Relaxed point defects in VCu3Te4 (P-43m)

Each is one defect in a periodic cell, named by the atoms that it adds and removes. Nearby atoms may have rearranged, and its site needn't be the most stable one. Unless it was free, the lattice is the bulk crystal's, which may come from another functional.

One Cu vacancy (Cu23Te32V8), relaxed in r2SCAN:
63
Lattice="11.8107 0 0 0 11.8107 0 0 0 11.8107" pbc="T T T"
V 5.944 0 0
Cu 8.858 0 0
V 11.773 0 0
Cu 11.807 2.929 0.02
Cu 2.953 5.905 0
V 5.91 5.905 0
Cu 8.858 5.905 0
V 11.806 5.905 0
Cu 5.909 8.882 0.02
Te 1.504 1.402 1.402
Te 4.401 10.409 1.402
Te 7.406 1.492 1.492
Te 4.434 4.419 1.468
Te 10.335 4.43 1.483
Te 1.471 7.391 1.468
Te 7.381 7.381 1.483
Te 10.31 10.319 1.492
Cu 11.807 0.02 2.929
Cu 5.909 11.791 2.929
Cu 0.006 5.909 2.951
Cu 5.9 5.902 2.951
Te 4.434 1.468 4.419
Te 10.335 1.483 4.43
Te 1.481 4.425 4.425
Te 7.381 4.428 4.428
Te 4.424 7.386 4.425
Te 10.335 7.382 4.428
Te 1.471 10.343 4.419
Te 7.381 10.327 4.43
Cu 2.953 0 5.905
V 5.91 0 5.905
Cu 8.858 0 5.905
V 11.806 0 5.905
Cu 0.006 2.951 5.909
Cu 5.9 2.951 5.902
V 0.006 5.905 5.905
Cu 2.953 5.905 5.905
V 5.899 5.905 5.905
Cu 8.858 5.905 5.905
Cu 0.006 8.859 5.902
Cu 5.9 8.859 5.909
Te 1.471 1.468 7.391
Te 7.381 1.483 7.381
Te 4.424 4.425 7.386
Te 10.335 4.428 7.382
Te 1.481 7.386 7.386
Te 7.381 7.382 7.382
Te 4.434 10.343 7.391
Te 10.335 10.327 7.381
Cu 5.909 0.02 8.882
Cu 0.006 5.902 8.859
Cu 5.9 5.909 8.859
Cu 11.807 11.791 8.882
Te 10.31 1.492 10.319
Te 1.471 4.419 10.343
Te 7.381 4.43 10.327
Te 4.434 7.391 10.343
Te 10.335 7.381 10.327
Te 7.406 10.319 10.319
Te 4.401 1.402 10.409
Te 1.504 10.409 10.409
Cu 5.909 2.929 11.791
Cu 11.807 8.882 11.791
